Relaxed surfaces of LuAl23B48 (R-3m)

Miller indices refer to the conventional cell with roughly a = 10.4 Å, c = 19.9 Å. A slab's termination, or an adsorbate's site, needn't be the most stable one. Unless it was free, the lattice is the bulk crystal's, which may come from another functional.

A (0001) slab (46 Al, 96 B and 2 Lu atoms), relaxed in r2SCAN with the first 72 atoms held:
144
Lattice="10.3848 0 0 -5.1924 8.9935 0 0 0 26.9108" pbc="T T F"
Al 0 0 10.897
Al 0 2.993 10.942
Al -2.6 7.497 10.942
Al 2.6 7.497 10.942
Al 5.192 0.005 10.997
Al 2.596 1.499 10.97
Al 7.789 1.499 10.97
Al 5.192 2.998 11.043
Al 2.6 4.494 10.997
Al 7.785 4.494 10.997
Al 0 5.996 10.97
Al 5.192 5.996 10.97
B 1.751 0 12.526
B 8.634 0 12.526
B -0.876 1.517 12.526
B 0.876 1.517 12.526
B -4.317 7.477 12.526
B 4.317 7.477 12.526
B 3.481 0.001 12.596
B 6.904 0.001 12.596
B 1.742 3.014 12.596
B 8.643 3.014 12.596
B -0.864 4.499 12.608
B 0.864 4.499 12.608
B -1.728 5.995 12.608
B 1.728 5.995 12.608
B 3.453 5.978 12.596
B 6.932 5.978 12.596
B -0.864 7.492 12.608
B 0.864 7.492 12.608
B 4.328 1.502 12.67
B 6.056 1.502 12.67
B 3.465 2.997 12.67
B 6.92 2.997 12.67
B 4.329 4.494 12.67
B 6.056 4.494 12.67
Al 0 5.996 14.24
Lu 0 0 14.28
Al 5.192 0 14.28
Al 2.586 1.493 14.298
Al 7.798 1.493 14.298
Al 0 2.986 14.262
Al 5.192 2.998 14.32
Al -2.596 4.497 14.28
Al 2.596 4.497 14.28
Al 5.192 6.007 14.298
Al -2.606 7.5 14.262
Al 2.606 7.5 14.262
B -0.863 4.5 15.89
B 0.863 4.5 15.89
B -1.727 5.996 15.89
B 1.727 5.996 15.89
B -0.864 7.491 15.89
B 0.864 7.491 15.89
B 1.751 0 16.035
B 8.634 0 16.035
B -0.876 1.517 16.035
B 0.876 1.517 16.035
B 4.329 1.501 15.952
B 6.056 1.501 15.952
B -1.739 3.015 15.964
B 1.739 3.015 15.964
B 3.465 2.998 15.952
B 6.92 2.998 15.952
B 4.328 4.494 15.952
B 6.057 4.494 15.952
B -3.451 5.98 15.964
B 3.451 5.98 15.964
B -4.317 7.477 16.035
B 4.317 7.477 16.035
B -1.712 8.992 15.964
B 1.712 8.992 15.964
Lu 5.192 2.998 7.411
Al 0 0 7.548
Al 2.545 1.469 7.63
Al 7.84 1.469 7.63
Al 0 3.012 7.605
Al -2.538 4.53 7.646
Al 2.538 4.53 7.646
Al 0 5.996 7.601
Al 5.192 6.055 7.63
Al -2.584 7.488 7.605
Al 2.584 7.488 7.605
Al 0 8.927 7.646
B 1.731 0 9.332
B 8.654 0 9.332
B -0.865 1.499 9.332
B 0.865 1.499 9.332
B -4.327 7.494 9.332
B 4.327 7.494 9.332
B 4.327 1.498 9.387
B 6.058 1.498 9.387
B -1.718 2.997 9.387
B 1.718 2.997 9.387
B 3.461 2.998 9.387
B 6.923 2.998 9.387
B -0.864 4.498 9.369
B 0.864 4.498 9.369
B 4.327 4.497 9.387
B 6.058 4.497 9.387
B -3.456 6.007 9.387
B -1.729 5.996 9.369
B 1.729 5.996 9.369
B 3.456 6.007 9.387
B -0.865 7.493 9.369
B 0.865 7.493 9.369
B -1.737 8.983 9.387
B 1.737 8.983 9.387
Al 0 5.996 17.638
Al 5.192 0.004 17.672
Al 2.593 1.497 17.711
Al 7.791 1.497 17.711
Al 0 2.99 17.695
Al 5.192 2.998 17.694
Al 2.6 4.495 17.672
Al 7.785 4.495 17.672
Al 5.192 5.999 17.711
Al -2.603 7.498 17.695
Al 2.603 7.498 17.695
Al 0 0 17.758
B -1.73 3.003 19.146
B 1.73 3.003 19.146
B -0.863 4.502 19.122
B 0.863 4.502 19.122
B -3.457 5.994 19.146
B -1.725 5.995 19.122
B 1.725 5.995 19.122
B 3.457 5.994 19.146
B -0.862 7.489 19.122
B 0.862 7.489 19.122
B -1.727 8.991 19.146
B 1.727 8.991 19.146
B -0.868 1.506 19.184
B 0.868 1.506 19.184
B 4.33 1.499 19.152
B 6.055 1.499 19.152
B 3.463 3 19.152
B 6.922 3 19.152
B 4.326 4.494 19.152
B 6.059 4.494 19.152
B -4.322 7.489 19.184
B 4.322 7.489 19.184
B -3.454 8.992 19.184
B 3.454 8.992 19.184
